Relaxed point defects in Dy3NiPd (C2/m)

Each is one defect in a periodic cell, named by the atoms that it adds and removes. Nearby atoms may have rearranged, and its site needn't be the most stable one. Unless it was free, the lattice is the bulk crystal's, which may come from another functional.

One interstitial H atom (Dy24HNi8Pd8, net moment 2.2 μB), relaxed in r2SCAN with the lattice free:
41
Lattice="-6.7443 5.5553 -0.0032 -2.4115 3.7014 9.2671 -0.0054 14.8077 -0.0022" pbc="T T T"
Dy -1.713 3.713 0.039
Dy -1.718 7.403 0.037
Dy -1.721 14.817 0.046
Dy -1.717 11.09 0.059
Ni -6.636 7.415 1.301
Ni -6.658 11.11 1.323
Ni -6.656 14.795 1.324
Ni -6.649 18.512 1.358
Pd -3.938 3.706 2.084
Pd -3.944 7.404 2.074
Pd -3.947 11.105 2.083
Pd -3.943 14.81 2.071
Dy -1.993 5.558 3.061
Dy -2.007 9.249 3.064
Dy -2.003 12.958 3.064
Dy -2.003 16.665 3.054
Dy -5.691 5.553 3.407
Dy -5.698 9.256 3.396
Dy -5.685 12.966 3.411
Dy -5.716 16.653 3.373
H -2.448 16.662 5.153
Dy -3.447 7.41 5.863
Dy -3.449 11.103 5.857
Dy -3.427 14.831 5.86
Dy -3.438 18.488 5.86
Dy -7.212 7.403 6.176
Dy -7.135 11.112 6.192
Dy -7.14 14.816 6.189
Dy -7.13 18.5 6.194
Pd -5.214 9.238 7.168
Pd -5.203 12.964 7.171
Pd -5.209 16.651 7.222
Pd -5.214 20.381 7.165
Ni -2.495 5.554 7.928
Ni -2.496 9.261 7.933
Ni -2.492 12.955 7.925
Ni -2.513 16.655 8.069
Dy -7.438 9.254 9.207
Dy -7.443 12.965 9.203
Dy -7.445 16.656 9.216
Dy -7.44 20.357 9.204
